Relaxed point defects in Zn2TiO4 (Imma)

Each is one defect in a periodic cell, named by the atoms that it adds and removes. Nearby atoms may have rearranged, and its site needn't be the most stable one. Unless it was free, the lattice is the bulk crystal's, which may come from another functional.

One interstitial Cu atom (CuO48Ti12Zn24, charge +1), loosely relaxed in r2SCAN:
85
Lattice="-2.9413 -8.9402 -4.3061 2.9413 -8.9402 4.3061 -5.8827 0 8.6122" pbc="T T T"
O -2.95 -8.865 -2.391
Zn -2.939 -10.406 -1.207
O -1.331 -10.422 -0.054
O -1.318 -4.456 -0.143
O -1.314 -13.41 -0.006
O -4.552 -10.463 -0.022
Ti -5.861 -8.938 -0.001
Ti -0.022 -8.949 -0.019
O -4.546 -7.482 0.025
O -1.331 -7.454 0.007
Cu -2.946 -4.885 0.831
Zn -2.887 -13.428 1.227
Zn -2.927 -7.536 1.189
O -0.002 -15.032 1.877
O -0.001 -11.767 1.875
O -5.869 -9.039 1.943
O -0.008 -8.999 1.915
O -0.021 -5.867 1.936
O 0.027 -3.032 1.923
Zn -1.478 -16.421 2.127
Zn -1.47 -10.42 2.14
Zn -4.401 -10.431 2.176
O -2.927 -15.015 2.361
O -2.937 -11.844 2.358
O -2.923 -9.042 2.384
O -2.939 -5.961 2.437
O -2.937 -3.138 2.4
Zn -1.244 -4.406 2.498
Zn 0.054 -13.392 2.789
Zn -5.865 -7.469 3.11
Zn -0.014 -7.454 3.101
O -1.633 -13.416 4.171
O -7.506 -7.459 4.236
O 1.611 -7.45 4.244
Ti -2.939 -14.917 4.299
O -4.251 -13.437 4.272
Ti -2.913 -11.928 4.284
O -1.602 -10.46 4.349
O -7.512 -10.426 4.305
O -4.251 -10.445 4.329
O 1.61 -10.438 4.322
Ti -2.931 -8.979 4.336
O -4.258 -7.48 4.304
O -1.609 -7.474 4.307
Ti -2.932 -6.014 4.358
O -4.26 -4.493 4.424
O -1.602 -4.495 4.425
Ti -2.933 -2.964 4.376
Zn 0.013 -10.489 5.529
Zn -5.887 -10.406 5.455
Zn -5.919 -4.472 5.519
O -2.971 -11.994 6.247
O -2.918 -14.825 6.251
O -2.932 -8.875 6.261
O -2.935 -6.07 6.284
O -2.932 -2.909 6.28
Zn -4.444 -13.416 6.39
Zn -7.353 -7.469 6.427
Zn -4.419 -7.463 6.462
Zn -1.457 -7.48 6.466
Zn -4.413 -1.482 6.461
O -5.886 -14.825 6.614
O -5.891 -11.986 6.617
O -5.889 -8.859 6.646
O -5.888 -2.885 6.647
O 0.006 -8.906 6.678
O -5.9 -6.046 6.658
Zn -1.689 -13.358 6.81
Zn -2.942 -10.428 7.427
Zn -2.938 -4.491 7.428
Ti -5.89 -14.931 8.539
Ti -5.885 -11.91 8.527
O -4.571 -13.406 8.611
O -1.313 -10.463 8.591
O -4.568 -10.419 8.553
O -1.305 -7.469 8.643
O -4.57 -7.44 8.627
Ti -5.875 -5.973 8.589
O -4.569 -4.475 8.567
Ti -5.904 -2.971 8.578
Zn -2.944 -7.472 9.769
Zn -4.408 -10.4 10.723
Zn -4.385 -4.471 10.677
O -2.952 -9.018 10.951
Ti -2.95 -8.943 12.896

One interstitial Cu atom (CuO48Ti12Zn24, charge +3, atomic moments summing to 1.9 μB), loosely relaxed in r2SCAN:
85
Lattice="-2.9413 -8.9402 -4.3061 2.9413 -8.9402 4.3061 -5.8827 0 8.6122" pbc="T T T"
O -2.937 -8.858 -2.363
Zn -2.968 -10.457 -1.181
Ti -0.098 -8.967 -0.122
Ti -0.108 -5.933 -0.119
O -1.331 -13.44 -0.032
O -4.542 -10.387 0.032
O -1.361 -10.426 -0.022
O -4.537 -7.444 0.025
O -1.37 -7.445 -0.047
O -1.362 -4.457 -0.021
Ti -0.03 -14.869 0.074
Ti -0.036 -0.03 0.072
Zn -2.905 -13.364 1.181
Zn -2.885 -7.447 1.153
O 0.004 -14.97 1.944
O -0.041 -11.84 1.912
O 0.08 -8.948 1.9
O 0.067 -5.934 1.903
O -0.04 -3.043 1.913
O -5.958 -8.9 1.982
Zn -1.468 -16.385 2.148
Zn 1.445 -10.437 2.138
Zn 1.445 -4.455 2.137
Zn -4.383 -10.435 2.166
Zn -1.466 -10.369 2.151
Zn -4.381 -4.453 2.167
Zn -1.468 -4.517 2.156
O -2.938 -14.971 2.356
O -2.893 -11.845 2.397
O -2.995 -8.972 2.411
O -3.004 -5.925 2.414
O -2.892 -3.044 2.395
Zn -5.031 -7.44 2.872
Zn -0.027 -13.366 3.122
Zn -0.086 -7.444 3.191
Ti -2.897 -14.861 4.225
O -7.541 -7.441 4.181
Ti -2.891 -0.016 4.226
O -4.237 -13.406 4.305
O -1.598 -13.441 4.338
Ti -2.953 -11.91 4.314
O -7.522 -10.422 4.302
O -1.575 -10.432 4.332
O 1.606 -10.385 4.274
O 1.602 -7.443 4.275
O -1.574 -4.46 4.334
Ti -2.957 -2.972 4.315
O -4.216 -10.436 4.362
Ti -2.84 -8.966 4.424
O -1.582 -7.443 4.374
Ti -2.839 -5.915 4.424
O -4.218 -4.451 4.366
O -4.14 -7.448 4.465
Zn -5.883 -10.462 5.446
Zn 0.033 -10.461 5.488
Zn -5.884 -4.424 5.451
O -3.021 -14.928 6.289
O -2.891 -12.028 6.284
O -2.899 -8.892 6.316
O -2.902 -6.001 6.317
O -2.894 -2.861 6.283
Cu -4.437 -16.384 6.426
Zn -7.324 -7.448 6.352
Zn -4.411 -13.354 6.452
Zn -4.406 -7.444 6.463
Zn -4.411 -1.533 6.457
O -5.824 -14.927 6.619
O -5.926 -12.024 6.635
O -5.923 -8.886 6.602
Zn -1.506 -7.446 6.575
O -5.929 -6.002 6.603
O -5.927 -2.861 6.637
O 0.004 -8.858 6.663
Zn -2.935 -10.464 7.472
Zn -2.938 -4.425 7.47
O -4.681 -7.44 8.457
O -4.581 -13.404 8.607
Ti -5.867 -11.913 8.601
O -4.606 -10.434 8.553
O -1.293 -10.424 8.614
O -4.607 -4.454 8.556
Ti -5.862 -2.984 8.604
O -1.27 -7.445 8.709
Zn -3.923 -7.45 10.139
O -2.876 -8.902 10.925

One interstitial Cu atom (CuO48Ti12Zn24, charge +2, atomic moments summing to 1 μB), loosely relaxed in r2SCAN:
85
Lattice="-2.9413 -8.9402 -4.3061 2.9413 -8.9402 4.3061 -5.8827 0 8.6122" pbc="T T T"
O -2.936 -8.851 -2.392
Zn -2.955 -10.447 -1.214
Ti -0.098 -8.957 -0.106
O -1.377 -7.443 -0.055
Ti -0.106 -5.929 -0.107
Ti -0.052 -14.862 0.029
O -1.343 -13.403 0
O -4.525 -10.426 -0.002
O -1.364 -10.42 -0.031
Ti -5.809 -8.963 -0.039
O -4.515 -7.446 0.035
O -1.365 -4.455 -0.041
Zn -2.916 -13.371 1.214
Zn -2.874 -7.449 1.183
O -0.001 -14.973 1.919
O -0.026 -11.824 1.913
O 0.045 -8.946 1.894
O 0.03 -5.931 1.891
O -0.038 -3.047 1.903
O -5.844 -9.009 1.974
Zn -1.467 -16.386 2.146
Zn 1.432 -4.425 2.124
Zn -4.369 -10.45 2.175
Zn -1.457 -10.383 2.161
Zn -4.389 -4.463 2.184
Zn -1.471 -4.5 2.152
O -2.933 -14.976 2.38
O -2.898 -11.836 2.406
O -2.946 -8.976 2.424
O -2.961 -5.921 2.42
O -2.911 -3.063 2.395
Zn -5.158 -7.461 2.92
Zn -0.027 -13.371 3.093
Zn -0.106 -7.441 3.168
O -7.554 -7.436 4.113
Ti -2.881 -14.877 4.265
O -4.232 -13.412 4.318
O -1.59 -13.423 4.32
Ti -2.934 -11.921 4.34
O -7.523 -10.417 4.291
O 1.603 -10.404 4.291
Ti 2.9 -8.957 4.335
O 1.585 -7.442 4.259
O -1.57 -4.466 4.344
Ti -2.934 -2.98 4.332
O -4.21 -10.431 4.366
O -1.571 -10.436 4.353
Ti -2.842 -8.972 4.409
O -4.149 -7.449 4.445
O -1.579 -7.446 4.384
Ti -2.846 -5.922 4.407
O -4.219 -4.468 4.362
Zn -5.88 -10.437 5.437
Zn -5.885 -4.444 5.44
Zn 0.036 -10.461 5.515
O -2.95 -14.86 6.29
O -2.907 -12.005 6.29
O -2.897 -8.881 6.318
O -2.898 -6.016 6.316
O -2.899 -2.903 6.279
Cu -4.46 -16.383 6.402
Zn -7.335 -7.444 6.354
Zn -4.421 -13.362 6.455
Zn -4.401 -7.446 6.465
Zn -4.396 -1.525 6.455
O -5.931 -14.814 6.632
O -5.917 -11.983 6.641
O -5.925 -8.871 6.602
Zn -1.49 -7.451 6.57
O -5.928 -6.014 6.6
O -5.91 -2.884 6.631
O 0.015 -8.859 6.684
Zn -2.931 -10.442 7.484
Zn -2.936 -4.455 7.482
O -4.674 -7.439 8.476
O -4.59 -13.401 8.603
Ti -5.885 -11.903 8.585
O -4.606 -10.417 8.557
O -1.282 -10.427 8.62
O -4.614 -4.46 8.551
Ti -5.883 -2.974 8.576
O -1.247 -7.454 8.754
Zn -3.876 -7.43 10.146
Zn -4.432 -10.433 10.733
O -2.945 -8.973 10.924
